Relaxed structures from a DFT study of a regular O atom near the interface of amorphous Al2O3 on amorphous In3GaZn2O8

They can include metastable forms and reference structures, such as a clean host or a free molecule. Learned potentials proposed many of the starting structures, and made any amorphous part.

A reaction's end (Al52Ga10HIn30O158Zn20, charge +1), relaxed in r2SCAN:
271
Lattice="11 0 0 0 11 0 0 0 26.1985" pbc="T T T"
O 0.321 10.087 0.19
O 7.518 9.464 0.272
In 8.255 3.51 0.37
In 2.542 3.751 0.641
Zn 6.902 0.233 0.743
Zn 3.55 0.397 0.7
O 5.522 7.198 0.668
O 9.236 5.166 1.006
Ga 5.728 5.297 1.022
O 5.97 3.199 1.125
In 3.427 7.465 1.097
In 9.39 9.096 1.08
O 1.291 7.754 1.153
In 0.091 6.036 1.417
O 3.85 5.238 1.46
Zn 0.034 2.411 1.607
O 3.272 9.716 1.608
O 9.163 2.206 1.692
Zn 1.349 9.723 1.933
O 3.324 1.996 1.959
O 1.052 3.953 2.255
O 5.861 0.051 2.44
O 9.473 7.471 2.414
O 0.866 0.787 2.539
O 8.883 10.451 2.633
In 5.397 2.108 2.748
O 6.53 5.615 2.729
Zn 8.486 5.687 2.718
O 3.856 7.46 3.197
In 4.463 9.548 3.308
Zn 4.1 5.037 3.401
Ga 10.375 0.066 3.505
Ga 2.349 1.466 3.494
Zn 8.888 2.674 3.528
O 0.6 6.486 3.63
O 0.328 9.427 3.658
O 7.184 1.897 3.92
O 9.46 4.454 3.992
Ga 10.215 7.701 4.131
O 4.738 3.417 4.201
In 7.317 10.673 4.205
O 3.347 0.092 4.341
In 0.663 4.398 4.303
Zn 2.347 7.08 4.355
O 6.105 8.93 4.386
In 6.448 6.827 4.508
O 10.047 1.449 4.619
O 2.699 5.213 4.767
O 1.794 2.526 4.897
O 8.522 7.096 4.981
Zn 1.177 9.498 5.411
In 6.319 2.77 5.64
O 6.882 4.876 5.618
O 8.811 10.142 5.663
O 2.765 8.329 5.832
O 10.788 8.091 5.905
Zn 4.276 0.471 6.008
O 6.306 0.481 5.979
In 8.957 4.898 6.048
In 3.141 3.891 6.231
O 5.182 6.726 6.16
O 0.097 4.831 6.283
In 9.246 1.007 6.527
Zn 1.201 1.589 6.571
O 4.475 2.325 6.609
H 2.305 7.965 6.661
O 8.137 2.882 6.76
In 8.794 8.366 6.846
O 1.072 10.653 6.9
Zn 0.253 6.532 7.114
In 4.719 8.362 7.167
Zn 5.928 5.321 7.277
O 10.628 2.075 7.52
O 9.254 6.39 7.631
O 4.349 10.342 7.627
O 2.12 2.861 7.766
O 6.936 8.694 7.901
O 1.528 7.692 7.981
O 4.204 4.686 8.056
In 6.455 10.868 8.05
Ga 0.84 9.45 8.26
O 8.397 0.543 8.418
In 3.995 2.53 8.714
O 10.069 9.163 8.838
O 5.977 1.78 8.92
In 7.832 2.787 8.877
O 6.833 4.803 8.931
In 0.387 3.048 9.145
Zn 8.613 5.609 9.288
O 4.455 8.024 9.257
O 9.458 3.883 9.744
Zn 2.214 7.466 9.793
O 1.778 9.642 9.852
In 3.922 10.075 9.867
O 3.264 1.038 9.961
In 4.81 5.219 10.036
In 6.571 8.224 10.066
In 9.273 0.084 10.238
O 6.077 10.267 10.178
O 10.866 1.349 10.384
O 1.826 3.791 10.42
O 8.464 7.221 10.422
Ga 10.129 8.065 10.389
Zn 1.515 0.456 10.665
O 4.604 3.26 10.719
O 0.472 6.907 10.699
Zn 5.953 1.661 10.932
O 7.958 1.688 10.889
O 3.18 6.338 11.022
O 6.004 6.452 11.199
Ga 2.987 2.823 11.601
O 9.826 9.522 11.56
In 9.231 2.952 11.904
In 1.398 5.348 11.896
O 3.722 9.528 11.998
Zn 7.862 6.363 12.17
O 2.109 1.346 12.312
In 4.472 7.46 12.301
O 10.839 4.006 12.478
O 7.965 4.527 12.641
O 6.255 8.604 12.586
O 5.293 1.251 12.682
Zn 5.483 10.366 12.781
O 2.907 4.159 12.862
O 10.011 1.384 13.292
Ga 9.907 8.966 13.332
O 8.678 7.565 13.504
Ga 0.833 1.456 13.596
In 2.439 9.46 13.633
O 0.606 8.377 13.742
O 3.39 7.532 13.999
O 0.886 5.672 14.065
Ga 5.878 2.058 14.2
Al 10.944 4.226 14.21
O 5.668 3.901 14.254
Al 7.507 4.21 14.316
Zn 3.837 4.495 14.403
O 7.694 2.406 14.458
O 1.305 10.954 14.548
In 7.104 8.516 14.555
O 6.3 10.445 14.652
O 0.92 2.875 14.754
O 9.376 9.928 14.833
Al 0.724 7.108 14.979
O 9.433 4.476 15.121
In 9.143 1.081 15.217
O 7.261 5.708 15.364
O 3.053 9.401 15.703
O 5.226 1.581 15.918
O 4.024 5.79 15.909
O 10.183 7.271 15.879
Al 3.623 7.655 15.853
O 5.598 7.698 15.916
Al 8.937 6 15.988
O 1.907 6.921 16.237
Al 1.806 10.538 16.247
Al 6.117 0.068 16.272
O 2.99 3.547 16.278
Al 9.732 8.975 16.33
Al 5.742 5.871 16.393
Al 1.214 2.655 16.522
O 8.047 8.46 16.615
O 10.373 2.067 16.704
Al 2.349 5.215 16.686
O 7.8 0.4 16.775
O 2.053 1.151 16.858
Al 4.518 2.882 16.945
O 0.267 9.743 16.918
O 0.621 4.348 17.011
O 5.705 4.199 17.219
Al 9.747 3.618 17.343
O 5.469 9.866 17.384
Al 6.502 8.296 17.479
O 8.856 5.203 17.572
O 8.01 2.911 17.79
O 3.838 7.776 17.857
O 6.573 6.439 17.962
Al 7.228 4.473 18.116
O 2.565 10.277 18.21
Al 7.881 1.256 18.32
Al 4.06 9.43 18.338
O 4.173 2.054 18.441
O 2.516 5.329 18.44
Al 2.513 1.155 18.693
Al 0.805 9.65 18.655
O 1.398 2.605 18.758
Al 2.671 6.993 18.929
Al 1.066 4.407 19.062
O 6.434 0.651 19.157
O 10.169 3.53 19.152
O 1.292 8.035 19.154
O 6.784 8.591 19.238
O 10.108 9.129 19.242
O 9.287 0.917 19.346
O 0.005 5.795 19.436
O 0.753 0.243 19.532
Al 10.845 1.887 19.496
Al 7.169 6.859 19.683
O 7.449 4.778 19.868
Al 9.393 5.079 19.919
Al 10.62 7.479 19.893
Al 5.033 1.598 19.953
O 8.88 6.851 20.023
O 4.492 9.414 20.133
Al 9.43 10.387 20.239
Al 6.337 10.052 20.27
O 3.303 0.935 20.394
O 3.385 6.831 20.533
O 1.798 4.346 20.877
O 5.888 6.452 20.868
O 5.851 2.896 20.953
O 7.926 10.254 21.06
O 0.397 1.941 21.243
Al 6.09 4.696 21.301
Al 4.775 7.822 21.28
Al 0.907 0.226 21.428
O 5.524 0.424 21.38
O 2.039 9.864 21.537
Al 3.749 10.538 21.464
O 9.787 4.676 21.61
Al 2.892 5.54 21.619
O 0.096 7.478 21.612
O 10.368 10.433 21.712
O 6.108 8.84 21.977
Al 1.321 3.135 22.064
O 4.315 4.638 22.209
Al 6.445 1.747 22.276
Al 1.652 8.187 22.372
Al 0.055 5.795 22.502
O 3.575 8.287 22.583
Al 7.51 9.607 22.642
O 8.113 2.313 22.667
O 7.134 4.883 22.817
O 1.831 6.335 22.784
Al 8.769 4.107 22.947
O 2.717 2.457 22.987
O 0.59 4.077 23.317
O 3.929 10.944 23.284
O 0.955 0.452 23.41
Al 10.403 10.021 23.406
Al 4.086 3.452 23.507
O 8.926 8.923 23.462
O 6.991 0.107 23.575
O 5.534 2.434 23.678
Al 2.59 0.897 23.84
O 9.779 5.915 23.766
O 0.695 8.835 23.849
Al 8.466 1.483 24.222
Al 6.503 5.777 24.226
O 4.946 6.442 24.15
Al 4.076 7.911 24.209
Al 5.359 10.806 24.327
Al 9.19 7.403 24.409
O 9.775 0.332 24.551
O 9.289 3.384 24.578
O 7.496 7.13 24.848
O 5.316 9.111 24.825
Al 0.019 3.884 24.947
Al 0.468 0.635 25.333
O 3.965 3.416 25.305
O 2.747 8.035 25.34
O 2.287 0.689 25.52
O 7.417 1.793 25.638
Al 5.651 2.609 25.567
O 6.558 4.623 25.574
Al 0.961 8.426 25.606
O 5.157 0.778 25.816
O 0.389 2.357 25.847
O 10.209 7.782 25.795
Al 6.481 8.218 25.824
O 0.992 4.97 25.964

A reaction's end (Al52Ga10HIn30O158Zn20, charge +1), relaxed in r2SCAN:
271
Lattice="11 0 0 0 11 0 0 0 26.1985" pbc="T T T"
O 0.331 10.082 0.197
O 7.527 9.461 0.276
In 8.257 3.506 0.381
In 2.553 3.744 0.639
Zn 3.561 0.374 0.709
O 5.528 7.193 0.667
Zn 6.904 0.226 0.752
O 9.254 5.154 1.011
Ga 5.737 5.293 1.024
O 5.979 3.19 1.123
In 3.433 7.453 1.109
In 9.403 9.096 1.078
O 1.3 7.751 1.154
In 0.108 6.032 1.421
O 3.86 5.229 1.454
Zn 0.042 2.404 1.611
O 3.276 9.699 1.631
O 9.172 2.192 1.688
O 3.326 1.988 1.95
Zn 1.35 9.71 1.947
O 1.061 3.95 2.251
O 5.855 0.037 2.445
O 9.506 7.465 2.402
O 0.867 0.779 2.543
O 8.892 10.44 2.641
In 5.393 2.102 2.742
O 6.553 5.611 2.721
Zn 8.506 5.689 2.723
O 3.879 7.416 3.207
In 4.444 9.524 3.344
Zn 4.102 5.063 3.405
Ga 10.382 0.053 3.521
Ga 2.35 1.467 3.486
Zn 8.901 2.661 3.523
O 0.635 6.497 3.645
O 0.34 9.424 3.678
O 7.189 1.896 3.904
O 9.476 4.441 3.99
Ga 10.244 7.707 4.121
O 4.743 3.425 4.186
In 7.311 10.672 4.194
O 3.351 0.107 4.341
In 0.678 4.411 4.293
Zn 2.389 7.094 4.447
O 6.096 8.927 4.417
In 6.452 6.816 4.5
O 10.054 1.443 4.627
O 2.704 5.208 4.78
O 1.799 2.534 4.885
O 8.532 7.096 4.948
Zn 1.246 9.466 5.427
In 6.32 2.775 5.616
O 6.897 4.87 5.616
O 8.799 10.141 5.655
O 10.78 8.093 5.912
O 2.78 8.355 5.866
Zn 4.283 0.491 5.998
O 6.309 0.487 5.967
In 8.964 4.842 6.047
O 5.191 6.71 6.148
In 3.139 3.884 6.237
O 0.109 4.807 6.282
In 9.255 0.987 6.534
Zn 1.168 1.617 6.536
O 4.492 2.338 6.608
O 8.122 2.857 6.758
In 8.771 8.344 6.796
O 0.983 10.683 6.875
Zn 0.19 6.52 7.067
H 2.106 7.883 7.086
In 4.614 8.384 7.052
Zn 5.928 5.324 7.272
O 10.603 2.142 7.483
O 9.233 6.364 7.615
O 4.356 10.37 7.621
O 2.126 2.826 7.767
O 6.923 8.675 7.836
O 1.514 7.707 7.936
In 6.466 10.848 8.024
O 4.199 4.676 8.056
Ga 0.783 9.528 8.26
O 8.403 0.534 8.43
In 4.002 2.512 8.708
O 10.057 9.137 8.825
O 5.975 1.748 8.94
In 7.824 2.769 8.87
O 6.828 4.79 8.926
In 0.386 3.022 9.146
O 4.382 8.018 9.168
Zn 8.616 5.582 9.285
O 9.449 3.858 9.752
Zn 2.27 7.539 9.814
O 1.792 9.627 9.809
In 3.957 10.075 9.84
In 6.554 8.158 9.92
O 3.286 1.026 9.975
In 4.793 5.213 10.024
O 6.109 10.19 10.153
In 9.241 0.083 10.274
O 10.891 1.279 10.315
O 1.824 3.785 10.41
O 8.466 7.207 10.4
Ga 10.125 8.054 10.378
O 0.505 6.919 10.63
Zn 1.543 0.435 10.67
O 4.599 3.26 10.721
Zn 5.941 1.687 10.945
O 7.948 1.69 10.907
O 3.187 6.341 11.025
O 5.991 6.487 11.141
Ga 2.979 2.828 11.601
O 9.832 9.509 11.556
In 9.19 2.986 11.917
In 1.398 5.358 11.867
O 3.721 9.521 11.975
Zn 7.834 6.415 12.165
O 2.104 1.348 12.308
In 4.478 7.461 12.308
O 10.833 4.014 12.446
O 7.922 4.563 12.615
O 5.298 1.231 12.685
O 6.239 8.569 12.664
Zn 5.503 10.346 12.785
O 2.9 4.167 12.856
O 10.004 1.388 13.272
Ga 9.91 8.97 13.335
O 8.685 7.571 13.509
Ga 0.824 1.457 13.588
In 2.451 9.47 13.633
O 0.615 8.39 13.733
O 0.88 5.689 14.031
O 3.386 7.538 14.003
Ga 5.881 2.051 14.2
O 5.66 3.896 14.248
Al 10.943 4.24 14.177
Al 7.497 4.229 14.298
O 7.699 2.422 14.429
Zn 3.832 4.496 14.401
O 1.313 10.964 14.548
In 7.112 8.522 14.585
O 0.916 2.888 14.733
O 6.324 10.468 14.661
O 9.387 9.937 14.836
Al 0.729 7.114 14.964
O 9.421 4.502 15.053
In 9.134 1.088 15.207
O 7.253 5.721 15.356
O 3.055 9.408 15.705
O 5.231 1.588 15.922
O 4.027 5.794 15.91
O 10.185 7.277 15.868
Al 3.623 7.659 15.856
O 5.597 7.705 15.935
Al 8.944 5.996 15.959
O 1.904 6.918 16.228
Al 6.123 0.077 16.283
O 2.991 3.55 16.271
Al 9.741 8.98 16.332
Al 1.808 10.546 16.251
Al 5.743 5.879 16.398
Al 1.209 2.662 16.499
O 8.053 8.477 16.626
O 10.369 2.08 16.683
Al 2.35 5.218 16.69
O 7.807 0.414 16.779
O 2.045 1.163 16.862
Al 4.521 2.89 16.945
O 0.273 9.747 16.923
O 0.623 4.346 17.012
O 5.712 4.204 17.218
Al 9.752 3.612 17.369
O 5.473 9.871 17.391
O 8.862 5.196 17.54
Al 6.508 8.3 17.49
O 8.015 2.913 17.805
O 3.834 7.781 17.86
O 6.586 6.439 17.967
Al 7.238 4.481 18.113
O 2.569 10.287 18.209
Al 7.888 1.258 18.329
Al 4.062 9.435 18.342
O 4.178 2.062 18.442
O 2.52 5.33 18.443
Al 2.518 1.164 18.697
Al 0.811 9.654 18.661
O 1.402 2.608 18.78
Al 2.677 6.994 18.938
Al 1.075 4.406 19.075
O 6.439 0.651 19.159
O 10.172 3.53 19.166
O 1.298 8.037 19.158
O 6.79 8.589 19.245
O 10.116 9.129 19.247
O 9.297 0.919 19.352
O 0.009 5.794 19.438
O 0.758 0.242 19.544
Al 10.854 1.888 19.518
Al 7.178 6.857 19.689
O 7.463 4.783 19.867
Al 9.401 5.079 19.939
Al 10.629 7.479 19.899
Al 5.041 1.6 19.955
O 8.889 6.852 20.031
O 4.497 9.414 20.136
Al 9.44 10.387 20.246
Al 6.343 10.051 20.277
O 3.314 0.936 20.394
O 3.392 6.829 20.54
O 1.803 4.349 20.888
O 5.896 6.449 20.872
O 5.866 2.894 20.956
O 7.934 10.256 21.063
O 0.402 1.94 21.259
Al 6.099 4.693 21.307
Al 4.783 7.821 21.286
Al 0.914 0.224 21.443
O 5.532 0.424 21.381
O 2.049 9.863 21.541
Al 3.757 10.54 21.466
O 9.8 4.672 21.621
Al 2.902 5.54 21.63
O 0.109 7.472 21.616
O 10.376 10.43 21.721
O 6.117 8.841 21.976
Al 1.33 3.134 22.075
O 4.325 4.632 22.211
Al 6.459 1.742 22.281
Al 1.664 8.187 22.379
Al 0.068 5.792 22.514
O 3.584 8.285 22.589
Al 7.519 9.605 22.645
O 8.125 2.313 22.673
O 7.144 4.882 22.821
O 1.842 6.335 22.796
O 2.727 2.453 22.992
Al 8.78 4.109 22.96
O 0.601 4.077 23.327
O 3.939 10.942 23.286
O 0.967 0.45 23.416
Al 10.409 10.016 23.415
Al 4.097 3.447 23.51
O 8.934 8.919 23.465
O 6.998 0.105 23.574
O 5.545 2.428 23.679
Al 2.602 0.893 23.848
O 9.782 5.91 23.77
O 0.707 8.834 23.853
O 4.953 6.436 24.146
Al 8.483 1.488 24.231
Al 6.512 5.775 24.23
Al 4.085 7.906 24.215
Al 5.369 10.801 24.329
Al 9.197 7.399 24.413
O 9.786 0.329 24.558
O 9.301 3.377 24.587
O 5.327 9.106 24.826
O 7.503 7.128 24.851
Al 0.03 3.88 24.958
Al 0.481 0.628 25.341
O 3.975 3.408 25.305
O 2.759 8.033 25.347
O 2.3 0.674 25.527
O 7.424 1.788 25.64
Al 5.659 2.599 25.569
O 6.569 4.622 25.577
Al 0.973 8.422 25.61
O 5.165 0.768 25.82
O 10.219 7.781 25.792
Al 6.489 8.216 25.83
O 0.409 2.353 25.851
O 1.005 4.969 25.965

A reaction's end (Al52Ga10HIn30O158Zn20, charge +1), relaxed in r2SCAN:
271
Lattice="11 0 0 0 11 0 0 0 26.1985" pbc="T T T"
O 0.371 10.146 0.202
In 8.298 3.506 0.307
O 7.51 9.462 0.271
In 2.53 3.758 0.575
O 5.57 7.128 0.612
Zn 6.819 0.19 0.821
Zn 3.553 0.379 0.771
Ga 5.748 5.244 1.036
O 9.283 5.175 0.992
O 5.988 3.185 1.125
In 3.483 7.43 1.073
In 9.392 9.175 1.088
O 1.343 7.793 1.178
O 3.865 5.197 1.397
In 0.114 6.093 1.42
Zn 0.012 2.531 1.569
O 9.155 2.264 1.719
O 3.293 9.703 1.726
O 3.327 2.061 1.929
Zn 1.351 9.751 1.94
O 1.066 4.021 2.276
O 9.458 7.531 2.414
O 5.794 0.112 2.506
O 0.847 0.877 2.521
O 8.882 10.519 2.626
O 6.564 5.605 2.741
Zn 8.493 5.716 2.681
In 5.382 2.174 2.782
O 3.939 7.261 3.132
Ga 2.304 1.652 3.433
Zn 4.088 5.176 3.391
Ga 10.372 0.15 3.486
Zn 8.875 2.738 3.548
In 4.388 9.429 3.489
O 0.575 6.588 3.665
O 0.341 9.521 3.712
O 7.172 1.962 3.963
O 9.46 4.516 4.019
Ga 10.19 7.804 4.11
O 6.238 8.88 4.137
O 4.708 3.528 4.199
In 7.293 10.694 4.184
In 0.653 4.499 4.315
Zn 2.331 7.17 4.31
O 3.244 0.26 4.353
O 10.031 1.493 4.644
In 6.447 6.847 4.553
O 2.67 5.322 4.824
O 1.745 2.631 4.885
O 8.571 7.136 5.035
Zn 1.779 10.04 5.053
O 3.099 8.686 5.232
In 6.31 2.873 5.649
O 6.865 4.98 5.685
O 8.787 10.117 5.659
O 6.267 0.449 5.958
Zn 4.28 0.521 6.034
O 10.765 8.153 5.952
H 0.053 9.082 6.015
In 8.967 4.983 6.07
In 3.131 3.931 6.212
O 0.117 4.898 6.318
O 5.249 6.967 6.298
In 9.176 1.004 6.511
Zn 1.13 1.625 6.501
O 4.485 2.385 6.591
O 8.145 2.928 6.745
O 0.992 10.59 6.705
In 8.722 8.371 6.923
Zn 0.38 6.566 7.185
In 3.948 8.252 7.171
Zn 5.883 5.486 7.334
O 10.62 1.925 7.585
O 4.225 10.329 7.614
O 2.102 2.845 7.715
O 9.353 6.434 7.672
O 1.785 7.774 7.849
In 6.374 10.778 8.014
O 4.17 4.739 8.067
O 7.072 8.748 8.111
Ga 0.931 9.482 8.172
O 8.32 0.528 8.383
In 3.972 2.568 8.701
O 10.168 9.145 8.752
O 5.928 1.742 8.864
In 7.776 2.775 8.855
O 6.828 4.815 8.921
In 0.377 3.035 9.124
Zn 8.617 5.608 9.284
O 4.328 8.082 9.296
O 9.442 3.863 9.686
Zn 2.3 7.51 9.81
O 1.763 9.709 9.799
In 3.894 10.148 9.885
O 3.207 1.119 10.006
In 4.846 5.191 10.068
In 6.558 8.262 10.107
In 9.26 0.075 10.159
O 6.006 10.32 10.215
Ga 10.169 8.059 10.32
O 10.806 1.385 10.427
O 1.861 3.734 10.376
O 8.508 7.218 10.421
O 0.543 6.903 10.57
Zn 1.442 0.46 10.682
O 4.642 3.237 10.708
Zn 5.95 1.586 10.894
O 7.939 1.665 10.851
O 3.209 6.295 11.049
O 6.016 6.48 11.186
O 9.857 9.522 11.495
Ga 3.015 2.723 11.566
In 9.243 2.917 11.843
In 1.441 5.297 11.831
O 3.684 9.534 12.002
Zn 7.903 6.338 12.135
O 2.083 1.282 12.332
In 4.464 7.476 12.296
O 10.846 4.004 12.393
O 7.942 4.49 12.561
O 6.243 8.629 12.561
O 5.255 1.261 12.672
O 2.897 4.061 12.84
Zn 5.455 10.378 12.786
O 9.994 1.397 13.298
Ga 9.9 8.973 13.281
O 8.668 7.577 13.461
Ga 0.813 1.439 13.611
In 2.424 9.476 13.647
O 0.599 8.374 13.705
O 0.906 5.661 13.997
O 3.389 7.539 14
Al 10.941 4.225 14.122
Ga 5.853 2.079 14.181
O 5.664 3.921 14.225
Al 7.52 4.21 14.257
Zn 3.825 4.5 14.359
O 7.668 2.407 14.452
In 7.098 8.502 14.535
O 6.289 10.427 14.645
O 1.272 10.947 14.585
O 0.899 2.886 14.736
O 9.379 9.925 14.799
Al 0.728 7.087 14.927
O 9.415 4.508 14.964
In 9.114 1.082 15.209
O 7.258 5.71 15.321
O 3.031 9.389 15.716
O 10.18 7.25 15.828
Al 3.615 7.641 15.848
O 5.208 1.574 15.899
O 4.023 5.77 15.896
Al 8.949 5.958 15.923
O 5.597 7.685 15.912
O 1.893 6.89 16.208
Al 6.103 0.061 16.258
O 2.972 3.528 16.282
Al 9.735 8.955 16.284
Al 1.784 10.523 16.274
Al 5.75 5.851 16.366
Al 1.192 2.648 16.495
O 8.05 8.471 16.596
O 10.354 2.066 16.697
Al 2.347 5.198 16.685
O 7.782 0.398 16.774
O 2.015 1.144 16.883
Al 4.509 2.87 16.938
O 0.246 9.717 16.941
O 0.609 4.316 17.058
O 5.713 4.179 17.204
Al 9.749 3.575 17.428
O 5.465 9.855 17.38
O 8.857 5.151 17.497
Al 6.512 8.286 17.465
O 8.009 2.877 17.842
O 3.83 7.764 17.848
O 6.595 6.416 17.946
Al 7.24 4.456 18.101
O 2.554 10.259 18.218
Al 7.881 1.216 18.337
Al 4.06 9.417 18.338
O 4.174 2.027 18.434
O 2.517 5.317 18.439
Al 2.505 1.138 18.706
Al 0.796 9.623 18.678
O 1.393 2.582 18.821
Al 2.684 6.977 18.933
Al 1.083 4.385 19.081
O 6.44 0.603 19.181
O 10.15 3.503 19.225
O 1.295 8.003 19.165
O 6.8 8.567 19.227
O 10.124 9.102 19.302
O 9.291 0.889 19.37
Al 10.851 1.862 19.547
O 0.005 5.753 19.494
O 0.752 0.217 19.57
Al 7.186 6.837 19.667
Al 5.031 1.549 19.939
O 7.471 4.753 19.863
Al 10.635 7.45 19.929
Al 9.398 5.054 20.013
O 8.889 6.826 20.053
O 4.505 9.384 20.135
Al 6.354 10.007 20.289
Al 9.449 10.368 20.28
O 3.325 0.889 20.395
O 3.415 6.806 20.526
O 5.905 6.418 20.849
O 5.868 2.857 20.925
O 1.828 4.325 20.882
O 7.941 10.22 21.089
O 0.4 1.925 21.29
Al 6.091 4.668 21.28
Al 4.798 7.79 21.274
O 5.529 0.377 21.408
Al 0.915 0.212 21.465
Al 3.755 10.489 21.493
Al 2.931 5.514 21.611
O 0.126 7.442 21.644
O 2.038 9.848 21.562
O 9.749 4.687 21.728
O 10.376 10.43 21.762
O 6.144 8.784 21.961
Al 1.369 3.111 22.076
Al 6.414 1.72 22.241
O 4.345 4.588 22.183
Al 1.682 8.172 22.394
Al 0.14 5.777 22.553
O 3.614 8.307 22.572
O 8.106 2.158 22.686
Al 7.55 9.511 22.652
O 7.139 4.796 22.798
O 1.918 6.341 22.785
Al 8.697 3.887 22.902
O 2.762 2.405 22.964
O 0.688 4.089 23.311
O 3.932 10.909 23.326
O 0.972 0.439 23.465
Al 4.117 3.411 23.491
O 8.984 8.876 23.481
Al 10.451 10.007 23.455
O 7.017 10.981 23.638
O 5.557 2.372 23.669
Al 2.612 0.889 23.889
O 0.738 8.818 23.876
O 10.137 5.969 24
O 5.005 6.424 24.066
Al 8.329 1.22 24.227
Al 6.547 5.73 24.211
Al 4.111 7.875 24.193
Al 5.358 10.751 24.364
Al 9.291 7.389 24.471
O 9.778 0.297 24.592
O 9.27 3.525 24.552
O 7.573 7.075 24.826
O 5.352 9.053 24.823
Al 10.957 4.144 24.898
O 3.994 3.396 25.273
O 2.796 8.041 25.344
Al 0.468 0.735 25.359
O 2.299 0.789 25.581
O 7.419 1.755 25.645
Al 5.665 2.589 25.576
O 6.571 4.576 25.553
Al 1.007 8.458 25.638
O 5.152 0.742 25.837
O 0.356 2.49 25.812
Al 6.537 8.168 25.809
O 10.237 7.862 25.873
O 1.048 5.066 25.977
